Relaxed structures from a DFT study of interstitial H near the interface of HfO2 on In-terminated InP(001)

They can include metastable forms and reference structures, such as a clean host or a free molecule. Learned potentials proposed many of the starting structures, and made any amorphous part.

A periodic cell (H3Hf40In48O91P40, charge -1), relaxed in r2SCAN:
222
Lattice="11.8136 0 0 0 11.8136 0 -0.8021 0.7051 27.9106" pbc="T T T"
O 1.49 1.548 0.196
In 5.254 9.189 0.212
In -0.005 8.915 0.284
In 8.451 0.062 0.636
In 10.642 3.129 0.655
H 1.497 5.014 1.013
In 2.772 0.123 1.167
P 7.114 4.64 1.488
P 10.071 7.517 1.544
P 3.947 7.518 1.704
P 6.801 10.402 1.875
P 4.356 1.849 1.955
P 0.829 4.261 2.003
P 1.067 10.399 2.068
P 9.73 1.471 2.268
In 5.538 5.94 3.005
In 8.452 8.891 3.109
In 8.204 3.198 3.322
In 11.377 6.089 3.259
In 5.539 0.135 3.444
In 2.656 3.123 3.361
In 2.586 8.879 3.393
In 11.418 11.898 3.509
P 6.968 7.429 4.622
P 9.871 4.592 4.738
P 1.145 1.621 4.821
P 4.101 4.661 4.76
P 1.058 7.458 4.825
P 9.875 10.33 4.764
P 4.019 10.438 4.841
P 6.97 1.625 4.914
In 11.393 3.114 6.195
In 8.421 6.048 6.221
In 5.576 8.932 6.186
In 8.508 11.906 6.245
In 5.472 3.137 6.281
In 2.594 6.04 6.267
In 11.398 8.959 6.265
In 2.552 11.929 6.31
P 4.016 1.645 7.742
P 9.99 1.579 7.712
P 1.071 4.574 7.69
P 4.069 7.529 7.733
P 9.921 7.49 7.72
P 7.034 10.415 7.698
P 1.054 10.453 7.749
P 6.976 4.583 7.759
In 8.496 3.072 9.15
In 5.561 11.952 9.089
In 2.539 3.139 9.185
In 5.513 6.061 9.247
In 11.439 6.06 9.177
In 2.566 8.995 9.197
In 8.508 8.977 9.219
In 11.44 11.942 9.255
P 7.025 1.569 10.608
P 9.976 4.556 10.61
P 4.084 10.522 10.576
P 1.101 1.677 10.682
P 3.957 4.631 10.713
P 1.076 7.537 10.686
P 7.037 7.513 10.704
P 10.025 10.386 10.732
In 5.491 3.064 11.99
In 2.652 12.02 12.041
In -0.3 3.239 12.149
In 8.547 5.998 12.135
In 5.547 9.075 12.059
In 8.501 11.883 12.084
In 2.478 6.117 12.265
In 11.452 8.901 12.331
P 9.969 1.668 13.433
P 6.96 4.501 13.453
P 1.298 10.516 13.53
P 4.122 1.628 13.617
P 4.066 7.705 13.582
P 7.002 10.483 13.601
P 9.971 7.324 13.749
P 0.917 4.753 13.803
In 11.359 11.878 14.695
In 2.805 3.428 14.766
In 5.624 6.142 14.8
In 8.309 2.905 14.855
In 8.41 8.902 14.996
In 2.961 9.397 15.13
In 5.761 12.126 15.096
O 10.182 10.202 15.171
O 3.988 5.064 15.57
O 9.521 4.322 15.849
In 11.06 6.026 15.773
O 7.246 1.48 15.932
O 7.102 7.201 15.86
O 4.492 10.624 16.04
H 2.145 9.022 16.592
O -0.35 7.97 16.714
O 2.535 3.102 16.818
O -0.16 11.829 16.752
O 1.006 5.681 17.122
Hf 10.734 9.877 17.052
O 8.638 9.051 17.151
Hf 3.204 5.151 17.432
O 5.094 1.175 17.591
O 7.04 3.641 17.655
Hf 8.969 4.103 17.75
O 3.033 7.156 17.835
Hf 7.231 7.433 17.848
O 6.85 11.26 17.805
O 9.143 2.06 17.888
O -0.011 2.832 17.934
O 10.304 5.777 17.873
Hf 4.868 10.887 17.969
Hf 7.138 1.545 18.155
Hf 3.428 2.04 18.244
Hf 1.015 7.587 18.232
O 4.448 3.863 18.332
O 5.487 6.324 18.268
O 5.863 8.825 18.29
O 9.771 11.151 18.308
Hf 10.957 1.092 18.376
O 0.592 9.573 18.369
O 2.964 11.809 18.421
Hf 0.124 4.567 18.765
O 7.886 5.639 18.883
Hf 8.136 10.205 19.055
O 2.101 4.859 19.175
Hf 6.032 4.61 19.415
Hf 4.292 7.69 19.399
O 8.538 8.015 19.4
O 4.017 9.807 19.533
O 9.979 4.167 19.557
O 0.491 11.928 19.612
Hf 1.908 10.465 19.693
O 6.338 2.641 19.827
O 7.756 0.516 19.904
O -0.176 6.872 19.854
O 2.182 8.222 19.944
Hf 9.574 6.355 19.962
O 3.118 2.488 20.159
O 4.261 5.65 20.437
O 10.433 1.518 20.492
O 9.525 10.208 20.623
O 6.832 9.897 20.652
O 5.041 12.155 20.684
O 0.374 4.085 20.758
Hf 2.384 4.319 21.121
O 4.91 8.038 21.347
Hf 11.01 11.514 21.269
Hf 6.802 1.479 21.421
Hf 10.285 3.317 21.432
O 6.583 5.053 21.44
O 0.584 9.928 21.361
Hf 4.995 10.253 21.423
O 2.872 11.115 21.509
O 9.375 5.257 21.662
Hf 3.427 1.286 21.792
Hf 1.05 7.86 21.767
O 8.305 2.793 22.055
O 2.035 6.067 22.227
Hf 8.248 10.028 22.168
O 2.051 2.746 22.346
Hf 5.109 6.185 22.289
O 5.049 2.162 22.542
O 8.224 8.107 22.505
O 6.803 11.549 22.632
O 0.495 12.305 22.625
O 9.776 11.251 22.876
O 4.004 4.592 23.029
O -0.363 7.801 23.031
O 2.411 8.814 22.976
O -0.554 3.395 23.198
Hf 7.928 4.682 23.152
Hf 1.632 10.689 23.332
O 4.774 10.219 23.42
O 2.773 0.772 23.762
O 6.582 6.098 23.831
Hf 0.846 2.08 23.935
O 9.173 6.041 24.114
O 4.173 6.895 24.082
Hf 2.44 5.681 24.244
O 8.086 9.965 24.309
O 6.614 3.349 24.372
O 0.473 5.817 24.373
O 0.019 10.015 24.402
Hf 4.654 3.058 24.456
Hf 8.138 7.832 24.476
Hf 6.337 11.059 24.644
O 9.033 3.608 24.651
O 2.353 3.655 24.738
Hf 3.861 8.864 24.744
O 10.921 0.969 24.778
O 6.097 8.477 24.828
O 5.215 1.01 24.946
Hf 10.673 4.788 24.888
Hf 10.018 10.82 24.855
Hf -0.126 7.82 25.094
O 2.569 10.388 25.13
O 7.994 12.242 25.211
O 2.058 7.535 25.265
O 9.829 8.692 25.413
Hf 7.898 2.31 25.663
Hf 5.634 6.605 25.717
O -0.007 3.327 25.831
Hf 3.429 12.145 25.816
O 1.48 1.261 25.862
O 4.919 4.713 25.899
O 4.941 10.521 26.108
O 10.688 6.267 26.285
O 7.507 6.804 26.331
O 3.759 2.432 26.518
Hf -0.55 1.314 26.679
Hf 1.874 3.344 26.739
O 4.28 7.877 26.67
O 10.656 11.205 26.854
O 9.517 2.262 27.024
O 2.207 5.236 27.066
O 0.453 8.45 27.082
O 6.745 2.352 27.333
In 2.214 7.299 27.419
In 9.007 6.308 27.678
H 8.373 11.285 27.658
O 3.128 11.538 27.745
In 5.118 3.602 27.868

A periodic cell (H3Hf40In48O91P40, charge +1), relaxed in HSE06:
222
Lattice="11.8136 0 0 0 11.8136 0 -0.8021 0.7051 27.9106" pbc="T T T"
O 1.327 1.606 0.227
In 9.146 5.601 0.174
In 11.76 8.799 0.243
In 5.255 9.263 0.232
In 11.285 2.886 0.586
In 8.561 0.102 0.668
In 2.723 0.124 1.147
H 1.652 5.256 1.192
P 7.162 4.49 1.515
P 3.98 7.528 1.637
P 10.048 7.503 1.636
P 4.313 1.875 1.889
P 6.85 10.461 1.852
P 1.04 10.35 2.001
P 0.912 4.439 2.063
P 9.895 1.573 2.193
In 5.612 6.032 2.992
In 8.448 8.954 3.155
In 2.622 8.894 3.348
In 5.549 0.169 3.398
In 2.677 3.155 3.385
In 8.369 3.166 3.381
In 11.368 6.132 3.378
In 11.451 11.891 3.493
P 7.002 7.461 4.634
P 4.176 4.69 4.703
P 1.18 1.618 4.795
P 9.91 4.609 4.808
P 1.11 7.51 4.826
P 9.904 10.365 4.763
P 4.04 10.465 4.789
P 7.003 1.632 4.863
In 11.45 3.099 6.22
In 2.645 6.057 6.241
In 5.573 8.965 6.18
In 8.518 11.922 6.247
In 5.522 3.155 6.255
In 8.434 6.071 6.257
In 11.432 8.994 6.274
In 2.59 11.939 6.296
P 10.007 1.586 7.699
P 4.056 1.663 7.701
P 1.123 4.59 7.661
P 4.089 7.547 7.714
P 9.954 7.515 7.706
P 7.047 10.427 7.679
P 1.088 10.481 7.736
P 6.993 4.592 7.752
In 8.52 3.081 9.145
In 5.574 11.963 9.076
In 2.574 3.143 9.164
In 5.526 6.074 9.234
In 11.467 6.063 9.155
In 2.579 9.004 9.189
In 8.526 8.989 9.205
In 11.456 11.949 9.245
P 7.041 1.576 10.583
P 1.117 1.69 10.649
P 10.002 4.566 10.589
P 4.096 10.533 10.555
P 3.974 4.641 10.684
P 1.087 7.543 10.663
P 7.058 7.519 10.674
P 10.041 10.392 10.711
In 5.507 3.075 11.958
In 5.56 9.073 12.025
In 2.65 12.024 12.016
In -0.285 3.237 12.132
In 8.556 5.997 12.111
In 8.514 11.888 12.057
In 2.482 6.115 12.235
In 11.457 8.895 12.31
P 9.971 1.669 13.413
P 6.967 4.505 13.426
P 4.077 7.7 13.534
P 1.288 10.525 13.503
P 4.131 1.638 13.568
P 7.02 10.472 13.565
P 9.966 7.321 13.736
P 0.931 4.752 13.778
In 2.819 3.423 14.736
In 11.336 11.863 14.677
In 8.304 2.9 14.83
In 5.611 6.132 14.768
In 8.395 8.886 14.986
In 5.766 12.12 15.02
In 2.966 9.397 15.065
O 10.166 10.188 15.16
O 3.985 5.064 15.57
In 11.02 6.011 15.762
O 7.194 1.507 15.909
O 9.481 4.316 15.862
O 7.063 7.181 15.868
O 4.474 10.649 15.985
H 2.174 8.957 16.527
O -0.39 7.952 16.712
O -0.219 11.839 16.735
O 2.518 3.079 16.79
Hf 10.706 9.87 17.036
O 0.964 5.664 17.117
O 8.609 9.054 17.142
Hf 3.126 5.118 17.399
O 5.061 1.163 17.609
O 7.011 3.635 17.696
Hf 8.946 4.091 17.764
O 3.006 7.116 17.84
Hf 7.197 7.429 17.848
O 6.815 11.251 17.789
O 9.102 2.049 17.893
O -0.076 2.839 17.931
O 10.281 5.759 17.891
Hf 4.837 10.871 17.916
Hf 7.095 1.533 18.136
Hf 3.405 2.038 18.238
Hf 0.988 7.578 18.196
O 4.403 3.877 18.331
O 5.814 8.826 18.253
O 0.596 9.571 18.32
O 9.753 11.131 18.314
Hf 10.912 1.088 18.36
O 5.49 6.34 18.371
O 2.934 11.806 18.405
Hf 0.083 4.559 18.776
O 7.869 5.626 18.89
Hf 8.105 10.206 19.035
O 2.058 4.825 19.172
Hf 6.007 4.577 19.41
Hf 4.257 7.691 19.395
O 8.509 8.002 19.392
O 3.993 9.81 19.523
O 9.94 4.177 19.592
O 0.439 11.916 19.605
Hf 1.872 10.478 19.652
O 6.292 2.603 19.833
O -0.198 6.881 19.853
O 2.149 8.224 19.919
O 7.719 12.3 19.886
Hf 9.531 6.344 19.972
O 3.088 2.477 20.166
O 10.4 1.52 20.514
O 4.154 5.626 20.497
O 6.804 9.852 20.646
O 9.487 10.182 20.62
O 5.018 12.144 20.723
O 0.338 4.058 20.763
Hf 2.353 4.299 21.116
O 0.549 9.925 21.343
Hf 10.96 11.51 21.253
Hf 6.783 1.44 21.402
O 4.863 8.014 21.352
Hf 4.97 10.236 21.404
Hf 10.27 3.324 21.457
O 6.526 5.028 21.453
O 2.832 11.125 21.485
O 9.331 5.256 21.712
Hf 0.995 7.851 21.675
Hf 3.413 1.286 21.79
O 8.258 2.788 22.038
Hf 8.216 9.943 22.146
O 1.837 6.01 22.292
Hf 5.051 6.153 22.291
O 2.021 2.73 22.356
O 8.217 8.026 22.533
O 5.032 2.156 22.553
O 6.783 11.48 22.629
O 0.445 12.303 22.619
O -0.422 7.732 22.944
O 2.331 8.788 22.946
O 9.715 11.198 22.861
O 3.927 4.575 23.057
Hf 7.895 4.64 23.143
O -0.575 3.424 23.245
Hf 1.633 10.711 23.254
O 4.687 10.224 23.4
O 2.735 0.766 23.76
O 6.544 6.065 23.845
Hf 0.792 2.1 23.916
O 4.063 6.825 24.084
Hf 2.254 5.699 24.242
O 9.12 5.973 24.31
O 8.043 9.886 24.314
O -0.025 10.032 24.329
Hf 4.639 3.043 24.433
O 6.59 3.309 24.408
Hf 8.071 7.772 24.495
O 9.006 3.473 24.555
Hf 6.279 10.99 24.615
O 2.238 3.686 24.743
Hf 3.798 8.835 24.713
O 10.855 0.912 24.755
O 0.238 5.902 24.799
O 6.003 8.454 24.76
Hf 9.902 10.806 24.826
O 5.203 0.953 24.937
Hf -0.083 8.047 24.9
O 2.506 10.373 25.095
Hf 10.476 4.688 25.151
O 2.013 7.581 25.22
O 7.985 12.132 25.238
O 9.832 8.586 25.385
Hf 7.901 2.221 25.654
Hf 5.522 6.564 25.676
O -0.036 3.235 25.844
Hf 3.405 12.104 25.783
O 1.452 1.228 25.905
O 4.924 4.659 25.972
O 4.877 10.473 26.101
O 3.727 2.402 26.443
O 7.354 6.878 26.394
Hf -0.55 1.171 26.627
O 4.196 7.814 26.617
Hf 1.855 3.318 26.717
O 10.661 11.07 26.795
O 9.53 2.145 26.992
O 9.806 5.066 27.122
O 2.146 5.202 27.089
O 0.28 8.192 27.069
O 6.766 2.295 27.331
In 2.166 7.265 27.375
O 3.108 11.566 27.744
In 5.12 3.497 27.817
H 8.526 11.273 27.813

A periodic cell (H3Hf40In48O91P40, charge -1), relaxed in HSE06:
222
Lattice="11.8136 0 0 0 11.8136 0 -0.8021 0.7051 27.9106" pbc="T T T"
O 1.502 1.573 0.143
In 11.713 8.827 0.239
In 5.271 9.235 0.245
In 8.999 5.529 0.419
In 10.718 3.38 0.503
In 8.493 0.127 0.687
In 2.733 0.12 1.137
H 1.596 5.206 1.168
P 6.876 4.557 1.649
P 3.906 7.56 1.67
P 9.961 7.603 1.674
P 6.807 10.472 1.899
P 4.292 1.858 1.964
P 0.84 4.379 2.028
P 1.006 10.383 2.007
P 9.871 1.602 2.15
In 5.411 6.032 3.104
In 8.429 8.997 3.203
In 8.28 3.156 3.327
In 11.339 6.141 3.303
In 2.598 3.15 3.378
In 2.539 8.924 3.37
In 11.386 0.104 3.465
In 5.504 0.171 3.451
P 6.931 7.48 4.653
P 1.111 1.622 4.817
P 9.85 4.618 4.76
P 4.039 4.671 4.804
P 1.04 7.512 4.842
P 9.867 10.412 4.818
P 3.987 10.461 4.832
P 6.964 1.646 4.905
In 11.375 3.126 6.196
In 8.388 6.073 6.228
In 5.53 8.967 6.206
In 5.471 3.16 6.277
In 2.545 6.075 6.291
In 11.384 9.006 6.284
In 2.531 11.953 6.306
In 8.479 11.954 6.283
P 9.971 1.615 7.734
P 4.006 1.665 7.73
P 1.039 4.589 7.698
P 9.903 7.514 7.714
P 4.037 7.552 7.747
P 7.005 10.44 7.707
P 6.957 4.605 7.766
P 1.046 10.486 7.765
In 5.533 11.974 9.094
In 8.478 3.102 9.163
In 2.525 3.154 9.173
In 5.489 6.082 9.244
In 11.408 6.076 9.176
In 2.544 9.019 9.21
In 8.489 8.995 9.209
In 11.421 11.965 9.258
P 7.007 1.585 10.604
P 9.962 4.574 10.622
P 4.067 10.54 10.583
P 1.089 1.696 10.676
P 3.939 4.644 10.702
P 1.053 7.548 10.681
P 7.026 7.525 10.691
P 10.01 10.396 10.723
In 5.476 3.082 11.977
In 5.541 9.085 12.043
In 2.628 12.035 12.038
In -0.314 3.245 12.147
In 8.528 6.014 12.132
In 8.485 11.892 12.066
In 2.459 6.126 12.248
In 11.432 8.906 12.322
P 9.954 1.665 13.42
P 6.945 4.511 13.439
P 4.061 7.706 13.55
P 1.277 10.526 13.52
P 4.113 1.64 13.597
P 7.002 10.479 13.587
P 9.956 7.328 13.748
P 0.914 4.754 13.794
In 11.324 11.867 14.69
In 8.291 2.905 14.832
In 2.808 3.437 14.756
In 5.611 6.151 14.784
In 8.396 8.899 15.001
In 2.967 9.407 15.087
In 5.756 12.128 15.057
O 10.167 10.189 15.173
O 3.988 5.068 15.563
O 9.492 4.303 15.839
In 11.047 6.013 15.764
O 7.214 1.495 15.909
O 7.071 7.199 15.865
O 4.489 10.633 16.014
H 2.161 8.965 16.534
O -0.354 7.949 16.704
O -0.196 11.823 16.738
O 2.544 3.089 16.804
Hf 10.731 9.859 17.048
O 1.014 5.665 17.112
O 8.638 9.038 17.149
Hf 3.18 5.129 17.419
O 5.096 1.158 17.594
O 7.048 3.627 17.683
Hf 8.978 4.079 17.749
O 10.316 5.738 17.847
O 3.051 7.131 17.829
O 6.848 11.246 17.802
O 9.134 2.036 17.883
O -0.034 2.82 17.933
Hf 7.241 7.425 17.855
Hf 4.871 10.871 17.947
Hf 7.128 1.531 18.149
Hf 3.443 2.039 18.24
Hf 1.027 7.568 18.198
O 4.453 3.871 18.321
O 5.521 6.329 18.334
O 5.877 8.822 18.295
O 0.622 9.558 18.325
O 9.787 11.111 18.333
Hf 10.944 1.078 18.376
O 2.976 11.806 18.416
Hf 0.131 4.555 18.765
O 7.907 5.621 18.88
Hf 8.129 10.2 19.075
O 2.105 4.844 19.178
Hf 6.04 4.588 19.425
Hf 4.3 7.672 19.405
O 8.549 7.991 19.403
O 4.018 9.791 19.519
O 9.983 4.171 19.564
O 0.484 11.905 19.599
Hf 1.905 10.46 19.664
O 6.33 2.612 19.828
O -0.163 6.84 19.813
O 2.184 8.201 19.917
O 7.755 12.303 19.887
Hf 9.58 6.327 19.967
O 3.145 2.484 20.15
O 10.436 1.489 20.496
O 4.235 5.639 20.476
O 9.507 10.172 20.646
O 0.377 4.066 20.744
O 6.841 9.861 20.684
O 5.069 12.126 20.704
Hf 2.38 4.315 21.139
O 0.609 9.916 21.325
Hf 11.006 11.475 21.258
Hf 6.82 1.452 21.417
Hf 10.289 3.296 21.433
O 6.58 5.059 21.45
O 4.895 8.021 21.355
Hf 4.995 10.22 21.419
O 2.891 11.112 21.481
O 9.392 5.258 21.691
Hf 1.093 7.825 21.716
Hf 3.464 1.284 21.774
O 8.297 2.794 22.01
Hf 8.25 9.964 22.205
O 2.072 2.716 22.319
O 1.953 6.016 22.302
Hf 5.103 6.163 22.32
O 5.076 2.152 22.54
O 8.216 8.06 22.599
O 0.491 12.263 22.607
O 6.85 11.531 22.653
O -0.376 7.81 22.92
O 2.41 8.797 22.938
O 9.782 11.184 22.878
O 4.01 4.585 23.05
O -0.515 3.344 23.156
Hf 7.939 4.674 23.163
Hf 1.692 10.702 23.266
O 4.79 10.211 23.415
O 2.789 0.75 23.726
Hf 0.867 2.047 23.908
O 6.58 6.069 23.872
O 4.129 6.85 24.118
O 9.173 6.014 24.254
Hf 4.67 3.059 24.445
O 6.627 3.343 24.372
Hf 2.372 5.69 24.357
O 8.082 9.93 24.376
O 0.047 10.039 24.366
O 9.043 3.516 24.526
O 0.383 5.95 24.586
Hf 8.134 7.783 24.57
Hf 6.338 11.065 24.648
O 2.381 3.62 24.689
O 10.91 0.9 24.769
O 6.065 8.43 24.828
Hf 3.885 8.849 24.76
O 5.216 0.999 24.95
Hf 10.649 4.698 24.947
Hf -0.031 8.048 24.909
Hf 9.981 10.842 24.864
O 2.587 10.385 25.09
O 2.071 7.656 25.246
O 8.016 12.223 25.217
O 9.892 8.624 25.402
Hf 7.927 2.302 25.656
O 0.09 3.15 25.653
Hf 5.593 6.574 25.741
Hf 3.425 12.121 25.811
O 1.51 1.188 25.858
O 4.967 4.655 25.961
O 4.947 10.498 26.119
O 3.741 2.414 26.514
O 7.411 6.842 26.466
Hf -0.553 1.306 26.659
Hf 1.87 3.322 26.67
O 4.252 7.848 26.68
O 10.545 5.178 26.779
O 2.225 5.286 26.762
O 10.652 11.169 26.847
O 9.541 2.298 26.963
O 0.302 8.267 27.069
O 6.757 2.351 27.333
In 2.163 7.297 27.381
H 8.38 11.339 27.701
O 3.134 11.543 27.752
In 5.106 3.525 27.859

A periodic cell (H3Hf40In48O91P40, charge -1), relaxed in HSE06:
222
Lattice="11.8136 0 0 0 11.8136 0 -0.8021 0.7051 27.9106" pbc="T T T"
O 1.354 1.651 0.211
In 9.201 5.613 0.168
In 11.718 8.836 0.255
In 5.293 9.415 0.304
In 8.673 0.153 0.627
In 11.532 3.124 0.771
In 2.724 0.17 1.181
P 7.324 4.451 1.479
H 4.334 4.685 1.51
P 10.05 7.523 1.65
P 3.967 7.71 1.579
P 1.311 4.836 1.69
P 4.335 1.897 1.905
P 6.944 10.551 1.878
P 1.034 10.39 2.002
P 10.027 1.64 2.126
In 5.328 5.761 2.611
In 2.666 3.346 3.245
In 11.54 6.086 3.22
In 8.412 8.906 3.185
In 5.577 0.209 3.399
In 8.485 3.182 3.366
In 2.642 8.963 3.355
In 11.469 0.11 3.498
P 6.895 7.351 4.51
P 1.231 1.692 4.721
P 4.182 4.71 4.74
P 9.909 10.378 4.745
P 7.061 1.675 4.846
P 10.02 4.663 4.752
P 1.136 7.529 4.799
P 4.085 10.502 4.805
In 8.445 6.123 6.133
In 5.633 8.921 6.106
In 2.612 0.192 6.248
In 11.495 3.123 6.176
In 5.552 3.185 6.23
In 2.665 6.086 6.231
In 11.453 9.008 6.235
In 8.539 11.936 6.231
P 10.039 1.611 7.677
P 4.091 1.686 7.694
P 1.14 4.613 7.66
P 7.051 4.626 7.71
P 9.964 7.524 7.667
P 4.117 7.577 7.706
P 7.058 10.427 7.652
P 1.116 10.515 7.698
In 8.543 3.102 9.112
In 2.599 3.164 9.143
In 11.467 6.078 9.128
In 5.591 11.962 9.052
In 5.561 6.086 9.191
In 2.599 9.034 9.156
In 8.547 9 9.168
In 11.478 11.963 9.216
P 7.062 1.587 10.562
P 1.139 1.704 10.636
P 10.015 4.578 10.587
P 1.101 7.562 10.641
P 4.111 10.548 10.555
P 4.007 4.657 10.668
P 7.081 7.532 10.659
P 10.057 10.403 10.694
In 5.523 3.077 11.943
In 5.578 9.077 12.011
In 8.525 11.895 12.042
In 2.663 12.04 12.011
In -0.269 3.244 12.12
In 8.563 6.005 12.103
In 2.498 6.124 12.208
In -0.344 8.902 12.293
P 9.985 1.671 13.41
P 6.974 4.508 13.424
P 4.091 7.707 13.524
P 1.298 10.536 13.498
P 4.145 1.649 13.573
P 7.03 10.479 13.565
P 9.975 7.326 13.735
P 0.948 4.763 13.767
In 2.831 3.438 14.743
In 11.342 11.86 14.686
In 8.304 2.891 14.824
In 5.61 6.131 14.771
In 8.4 8.886 14.992
In 5.764 12.111 15.037
In 2.975 9.399 15.062
O 10.173 10.185 15.167
O 3.986 5.076 15.588
In 11.011 6.013 15.775
O 7.194 1.505 15.911
O 9.474 4.302 15.86
O 7.06 7.175 15.874
O 4.469 10.65 16.004
H 2.161 8.933 16.5
O -0.398 7.946 16.725
O -0.217 11.835 16.743
O 2.517 3.084 16.794
Hf 10.709 9.869 17.047
O 0.957 5.659 17.122
O 8.605 9.05 17.141
Hf 3.118 5.12 17.423
O 5.055 1.165 17.618
O 6.996 3.629 17.703
Hf 8.928 4.088 17.765
O 6.808 11.252 17.788
O 9.096 2.047 17.898
O 10.263 5.747 17.875
O 2.998 7.119 17.852
Hf 7.185 7.424 17.858
Hf 4.83 10.872 17.946
O -0.064 2.825 17.951
Hf 7.088 1.532 18.149
Hf 3.394 2.035 18.249
Hf 0.978 7.564 18.219
O 4.394 3.878 18.344
O 5.813 8.827 18.259
O 0.603 9.559 18.32
O 9.746 11.127 18.314
Hf 10.908 1.085 18.379
O 5.48 6.339 18.387
O 2.93 11.802 18.419
Hf 0.072 4.558 18.787
O 7.854 5.619 18.902
Hf 8.094 10.2 19.041
O 2.043 4.843 19.195
Hf 5.988 4.581 19.441
Hf 4.246 7.685 19.425
O 8.502 7.993 19.388
O 3.981 9.796 19.534
O 9.926 4.171 19.586
O 0.436 11.9 19.606
Hf 1.866 10.456 19.677
O 6.289 2.601 19.843
O -0.219 6.849 19.839
O 2.135 8.201 19.94
O 7.707 12.291 19.891
Hf 9.518 6.333 19.985
O 3.086 2.484 20.161
O 10.396 1.503 20.507
O 4.145 5.631 20.514
O 6.794 9.833 20.639
O 9.479 10.165 20.616
O 5.003 12.129 20.697
O 0.311 4.072 20.77
Hf 2.315 4.317 21.162
O 0.549 9.913 21.338
Hf 10.957 11.486 21.261
Hf 6.756 1.427 21.413
O 4.844 8.017 21.375
Hf 4.968 10.233 21.444
Hf 10.24 3.306 21.462
O 6.5 5.028 21.47
O 2.836 11.108 21.497
O 9.311 5.245 21.709
Hf 1.017 7.814 21.732
Hf 3.393 1.281 21.782
O 8.241 2.77 22.034
Hf 8.204 9.925 22.146
O 1.987 2.702 22.318
Hf 5.016 6.147 22.337
O 1.838 5.992 22.356
O 5.018 2.128 22.542
O 8.196 8.013 22.53
O 6.725 11.433 22.614
O 0.437 12.279 22.613
O -0.443 7.751 22.942
O 9.692 11.203 22.854
O 2.31 8.78 22.976
O 3.944 4.551 23.091
O -0.601 3.383 23.217
Hf 7.874 4.643 23.161
Hf 1.63 10.703 23.272
O 4.651 10.189 23.433
O 2.721 0.761 23.75
Hf 0.768 2.085 23.912
O 6.525 6.076 23.852
O 4.038 6.82 24.131
O 9.096 5.973 24.312
O 8.029 9.878 24.293
O -0.044 10.042 24.326
Hf 4.64 3.038 24.441
O 6.588 3.296 24.353
Hf 2.231 5.695 24.423
Hf 8.048 7.774 24.508
O 8.99 3.479 24.561
Hf 6.247 10.935 24.629
O 2.207 3.607 24.68
O 10.854 0.913 24.757
O 0.185 5.925 24.79
O 5.999 8.47 24.803
Hf 3.752 8.814 24.817
Hf 9.887 10.82 24.832
O 5.2 0.929 24.929
Hf -0.103 8.061 24.921
O 2.479 10.39 25.12
Hf 10.443 4.696 25.19
O 7.967 12.097 25.218
O 1.966 7.633 25.277
O 9.802 8.606 25.384
Hf 7.874 2.19 25.628
Hf 5.51 6.556 25.725
O -0.049 3.24 25.823
Hf 3.393 12.119 25.783
O 1.441 1.249 25.904
O 4.986 4.623 25.983
O 4.849 10.467 26.132
O 3.725 2.416 26.41
O 7.368 6.876 26.398
Hf -0.6 1.227 26.646
O 2.202 5.269 26.647
O 4.175 7.748 26.64
Hf 1.865 3.3 26.665
O 10.658 11.102 26.791
O 9.455 2.099 26.95
O 9.858 5.071 27.133
O 0.2 8.207 27.07
O 6.737 2.237 27.293
In 2.02 7.189 27.528
O 3.121 11.666 27.75
In 5.164 3.504 27.864
H 8.546 11.226 27.851
